Relaxed crystal structures

WOsSn (F-43m), relaxed in r2SCAN:
{"group": "F-43m", "cell": {"a": 6.122}, "sites": [["W", "4a", 0, 0, 0], ["Os", "4c", 0.25, 0.25, 0.25], ["Sn", "4b", 0.5, 0.5, 0.5]]}
